Relaxed surfaces of CsBe4P3 (P4/mmm)

Miller indices refer to the conventional cell with roughly a = 3.7 Å, c = 10.0 Å. A slab's termination, or an adsorbate's site, needn't be the most stable one. Unless it was free, the lattice is the bulk crystal's, which may come from another functional.

A (001) slab (16 Be, 4 Cs and 12 P atoms), relaxed in r2SCAN:
32
Lattice="5.2033 0 0 0 5.2033 0 0 0 36.5979" pbc="T T F"
Cs 0 0 8.521
P 2.602 0 10.707
P 0 2.602 10.707
Be 1.314 1.314 11.844
Be 3.889 1.314 11.844
Be 1.314 3.889 11.844
Be 3.889 3.889 11.844
P 0 0 13.241
P 2.602 2.602 13.25
Be 1.297 1.297 14.646
Be 3.906 1.297 14.646
Be 1.297 3.906 14.646
Be 3.906 3.906 14.646
P 2.602 0 15.783
P 0 2.602 15.783
Cs 0 0 18.303
Cs 2.602 2.602 18.295
P 2.602 0 20.815
P 0 2.602 20.815
Be 1.305 1.305 21.952
Be 3.898 1.305 21.952
Be 1.305 3.898 21.952
Be 3.898 3.898 21.952
P 0 0 23.348
P 2.602 2.602 23.357
Be 1.288 1.288 24.754
Be 3.916 1.288 24.754
Be 1.288 3.916 24.754
Be 3.916 3.916 24.754
P 2.602 0 25.891
P 0 2.602 25.891
Cs 2.602 2.602 28.077

A (001) slab (8 Be, 2 Cs and 6 P atoms), relaxed in r2SCAN with the first 6 atoms held:
16
Lattice="3.6793 0 0 0 3.6793 0 0 0 34.0805" pbc="T T F"
P 1.84 1.84 13.264
Cs 0 0 15.782
P 1.84 1.84 18.299
Be 1.84 0 19.435
Be 0 1.84 19.435
P 0 0 20.836
P 1.84 1.84 8.211
Be 1.84 0 9.291
Be 0 1.84 9.291
P 0 0 10.76
Be 1.84 0 12.106
Be 0 1.84 12.106
Be 1.84 0 22.179
Be 0 1.84 22.179
P 1.84 1.84 23.341
Cs 0 0 25.64
